Relaxed structures: Fddd TiGe2(010) on P-3m1 CaI2(0001)

3 cells of TiGe2(010) on 4 of CaI2(0001), with [301] along [11-20]; the film is strained by +3.0% and +2.4% in the plane and −0.8% along its normal. The learned potential PET-MAD placed the film on the substrate, for up to three pairs of terminations. DFT then relaxed up to 6 Å on each side of the interface, with the rest of the substrate held and the rest of the film rigid, and the same atoms of each slab alone.

The interface (12 Ca, 36 Ge, 24 I and 18 Ti atoms), relaxed in r2SCAN+rVV10:
90
Lattice="8.9453 0 0 -4.4726 7.7468 0 0 0 46.08" pbc="T T F"
I 2.234 1.289 6.853
I 6.707 1.289 6.853
I -0.002 5.162 6.853
I 4.471 5.162 6.853
Ca 2.233 3.868 8.62
Ca 6.705 3.868 8.62
Ca -0.004 7.742 8.62
Ca 4.469 7.742 8.62
I -0.001 2.583 10.397
I 4.472 2.583 10.397
I -2.237 6.456 10.397
I 2.236 6.456 10.397
I 2.236 1.291 13.861
I 6.709 1.291 13.861
I 0 5.165 13.861
I 4.473 5.165 13.861
Ca 0 0 15.64
Ca 4.473 0 15.64
Ca -2.236 3.873 15.64
Ca 2.236 3.873 15.64
I 0 2.582 17.419
I 4.473 2.582 17.419
I -2.236 6.456 17.419
I 2.236 6.456 17.419
I 6.687 1.268 20.848
I 4.465 5.176 20.845
I 2.247 1.312 20.874
I 0.029 5.178 20.865
Ca 8.932 0.012 22.612
Ca 2.274 3.901 22.647
Ca 6.713 3.858 22.578
Ca -0.018 7.746 22.649
I 0.038 2.611 24.339
I -2.289 6.413 24.341
I 4.513 2.579 24.424
I 2.219 6.497 24.451
Ge 7.735 1.956 27.671
Ge 3.313 4.61 27.702
Ge -1.12 7.318 27.677
Ti 1.155 6.144 28.348
Ti 1.153 0.969 28.36
Ti 5.636 3.55 28.355
Ge 0.921 3.556 28.658
Ge -3.46 6.139 28.673
Ge 5.459 0.982 28.816
Ge 3.261 2.376 29.444
Ge -1.184 4.952 29.476
Ge 3.325 7.514 29.477
Ti -1.116 2.35 30.409
Ti 3.366 4.935 30.414
Ti -1.111 7.501 30.421
Ge 1.106 1.02 31.062
Ge 5.578 3.608 31.06
Ge 1.103 6.165 31.059
Ge 5.579 1.028 31.723
Ge 1.102 3.611 31.748
Ge -3.364 6.198 31.748
Ti 3.338 2.332 32.357
Ti -1.132 4.91 32.367
Ti 3.341 7.493 32.366
Ge -1.13 2.326 33.178
Ge 3.343 4.908 33.178
Ge -1.13 7.49 33.178
Ge 1.107 1.034 33.925
Ge 5.58 3.617 33.925
Ge 1.107 6.199 33.925
Ti 5.576 1.037 34.666
Ti 1.103 3.619 34.666
Ti -3.369 6.201 34.666
Ge 3.341 2.33 35.374
Ge -1.132 4.912 35.374
Ge 3.341 7.494 35.374
Ge -1.132 2.333 35.965
Ge 3.341 4.915 35.965
Ge -1.132 7.497 35.965
Ti 1.102 1.04 36.65
Ti 5.575 3.622 36.65
Ti 1.102 6.204 36.65
Ge 5.578 1.038 37.616
Ge 1.105 3.62 37.616
Ge -3.367 6.203 37.616
Ge 3.34 2.322 38.214
Ge -1.133 4.904 38.214
Ge 3.34 7.487 38.214
Ti -1.121 2.32 38.66
Ti 3.352 4.902 38.66
Ti -1.121 7.485 38.66
Ge 1.11 1.011 39.342
Ge 5.582 3.594 39.342
Ge 1.11 6.176 39.342

The strained slab of Fddd TiGe2(010) alone (36 Ge and 18 Ti atoms), relaxed in r2SCAN+rVV10:
54
Lattice="8.9453 0 0 -4.4726 7.7468 0 0 0 25.6" pbc="T T F"
Ge -1.172 2.087 6.905
Ge 3.302 4.671 6.905
Ge -1.172 7.252 6.905
Ti 1.136 0.993 7.608
Ti 5.609 3.575 7.608
Ti 1.136 6.157 7.608
Ge 5.442 0.995 7.967
Ge 0.97 3.577 7.966
Ge -3.502 6.16 7.968
Ge 3.28 2.379 8.705
Ge -1.192 4.961 8.705
Ge 3.28 7.544 8.705
Ti -1.122 2.355 9.655
Ti 3.351 4.937 9.655
Ti -1.122 7.52 9.655
Ge 1.095 1.029 10.312
Ge 5.568 3.611 10.312
Ge 1.095 6.193 10.312
Ge 5.564 1.041 10.982
Ge 1.092 3.624 10.982
Ge -3.381 6.206 10.982
Ti 3.328 2.344 11.607
Ti -1.144 4.926 11.607
Ti 3.328 7.508 11.607
Ge -1.145 2.342 12.427
Ge 3.327 4.924 12.427
Ge -1.145 7.506 12.427
Ge 1.091 1.05 13.175
Ge 5.564 3.632 13.175
Ge 1.091 6.215 13.175
Ti 5.56 1.052 13.915
Ti 1.088 3.635 13.915
Ti -3.385 6.217 13.915
Ge 3.325 2.346 14.623
Ge -1.147 4.928 14.623
Ge 3.325 7.51 14.623
Ge -1.148 2.348 15.214
Ge 3.325 4.931 15.214
Ge -1.148 7.513 15.214
Ti 1.087 1.056 15.899
Ti 5.559 3.638 15.899
Ti 1.086 6.22 15.899
Ge 5.562 1.054 16.865
Ge 1.09 3.636 16.865
Ge -3.383 6.218 16.865
Ge 3.324 2.338 17.463
Ge -1.149 4.92 17.463
Ge 3.324 7.503 17.463
Ti -1.137 2.336 17.909
Ti 3.336 4.918 17.909
Ti -1.137 7.501 17.909
Ge 1.094 1.027 18.591
Ge 5.567 3.61 18.591
Ge 1.094 6.192 18.591
